Relaxed crystal structures

NiTi2O6 (P42/mnm), relaxed in r2SCAN+U:
{"group": "P4_2/mnm", "cell": {"a": 4.492, "c": 8.797}, "sites": [["Ni", "2a", 0, 0, 0], ["Ti", "4e", 0, 0, 0.3335], ["O", "4f", 0.2962, 0.2962, 0], ["O", "8j", 0.3099, 0.3099, 0.3378]]}

MnTiO4 (P21212), relaxed in r2SCAN+U:
{"group": "P2_12_12", "cell": {"a": 4.876, "b": 4.413, "c": 5.411}, "sites": [["Mn", "2a", 0, 0, 0.9017], ["Ti", "2b", 0, 0.5, 0.4], ["O", "4c", 0.1737, 0.2626, 0.132], ["O", "4c", 0.3352, 0.7256, 0.3587]]}

Li7Ti4O12 (P2/m), relaxed in r2SCAN+U:
{"group": "P2/m", "cell": {"a": 5.04, "b": 8.88, "c": 5.03, "beta": 108.51}, "sites": [["Li", "1b", 0, 0.5, 0], ["Li", "1d", 0.5, 0, 0], ["Li", "1h", 0.5, 0.5, 0.5], ["Li", "2k", 0, 0.3358, 0.5], ["Li", "2l", 0.5, 0.1545, 0.5], ["Ti", "2i", 0, 0.1626, 0], ["Ti", "2j", 0.5, 0.3337, 0], ["O", "2m", 0.2295, 0, 0.2127], ["O", "2n", 0.2806, 0.5, 0.7694], ["O", "4o", 0.2504, 0.3215, 0.2301], ["O", "4o", 0.251, 0.1856, 0.7769]]}

MnTiO4 (P21/m), relaxed in r2SCAN+U:
{"group": "P2_1/m", "cell": {"a": 9.38, "b": 2.924, "c": 4.698, "beta": 89.8}, "sites": [["Mn", "2e", 0.1312, 0.25, 0.0392], ["Ti", "2e", 0.6404, 0.25, 0.4601], ["O", "2e", 0.9705, 0.25, 0.7912], ["O", "2e", 0.4624, 0.25, 0.7059], ["O", "2e", 0.269, 0.25, 0.3276], ["O", "2e", 0.7808, 0.25, 0.155]]}
